Relaxed surfaces of HfSrSnS4 (Pnma)

Miller indices refer to the conventional cell with roughly a = 11.9 Å, b = 3.8 Å, c = 14.0 Å. A slab's termination, or an adsorbate's site, needn't be the most stable one. Unless it was free, the lattice is the bulk crystal's, which may come from another functional.

A (100) slab (4 Hf, 16 S, 4 Sn and 4 Sr atoms), relaxed in r2SCAN+rVV10:
28
Lattice="3.8411 0 0 0 14.3508 0 0 0 27.7251" pbc="T T F"
Sn 0.96 1.156 8.233
S 0.96 6.068 8.598
S 2.881 2.773 8.806
Hf 2.881 5.152 9.904
Sr 0.96 8.737 10.249
S 2.881 11.152 10.195
S 0.96 0.131 10.591
S 0.96 4.023 11.444
S 2.881 7.02 11.471
Hf 0.96 12.217 11.603
Sr 2.881 1.727 12.2
S 0.96 10.047 13.03
S 2.881 13.003 13.136
Sn 0.96 5.676 13.5
Sn 2.881 8.675 14.225
S 0.96 1.348 14.589
S 2.881 4.304 14.695
Sr 0.96 12.624 15.526
Hf 2.881 2.134 16.122
S 0.96 7.331 16.254
S 2.881 10.327 16.281
S 2.881 14.22 17.134
S 0.96 3.199 17.53
Sr 2.881 5.613 17.476
Hf 0.96 9.199 17.821
S 0.96 11.577 18.919
S 2.881 8.282 19.127
Sn 2.881 13.195 19.492

A (101) slab (8 Hf, 32 S, 8 Sn and 8 Sr atoms), relaxed in r2SCAN+rVV10:
56
Lattice="3.8411 0 0 0 18.523 0 0 0 34.0124" pbc="T T F"
S 2.881 1.456 7.777
Sn 0.96 15.704 8.841
Sn 2.881 5.998 8.866
S 0.96 4.342 9.215
Hf 0.96 1.706 9.273
S 0.96 9.044 9.816
S 2.881 14.462 10.166
S 0.96 17.827 10.174
Sr 2.881 11.097 10.371
S 2.881 2.177 11.1
S 2.881 6.369 11.513
Hf 0.96 8.074 12.022
S 0.96 12.435 12.176
Sr 2.881 17.986 12.337
Sr 0.96 3.969 12.533
Hf 2.881 14.016 12.808
S 2.881 9.544 12.891
S 0.96 15.712 13.219
S 0.96 1.143 13.912
S 0.96 7.019 14.393
S 2.881 3.976 14.871
Sr 0.96 10.932 14.913
S 2.881 13.177 15.05
Hf 2.881 1.678 15.492
Sn 2.881 6.543 16.026
S 2.881 17.588 15.981
Sn 0.96 15.877 16.064
S 2.881 9.331 16.737
S 0.96 1.788 17.276
Sn 2.881 13.764 17.948
Sn 0.96 4.575 17.987
S 0.96 12.053 18.032
Hf 0.96 9.44 18.52
S 0.96 16.464 18.962
Sr 2.881 0.187 19.1
S 0.96 7.143 19.142
S 2.881 4.1 19.619
S 2.881 9.975 20.1
S 2.881 13.929 20.793
S 0.96 1.575 21.122
Hf 0.96 15.625 21.204
Sr 2.881 7.15 21.479
Sr 0.96 11.656 21.676
S 2.881 17.206 21.836
Hf 2.881 3.044 21.991
S 0.96 4.749 22.5
S 0.96 8.941 22.913
Sr 0.96 0.021 23.641
S 2.881 11.815 23.839
S 0.96 15.179 23.847
S 2.881 2.074 24.197
Hf 2.881 9.413 24.739
S 2.881 6.777 24.797
Sn 0.96 5.12 25.146
Sn 2.881 13.938 25.172
S 0.96 9.663 26.236
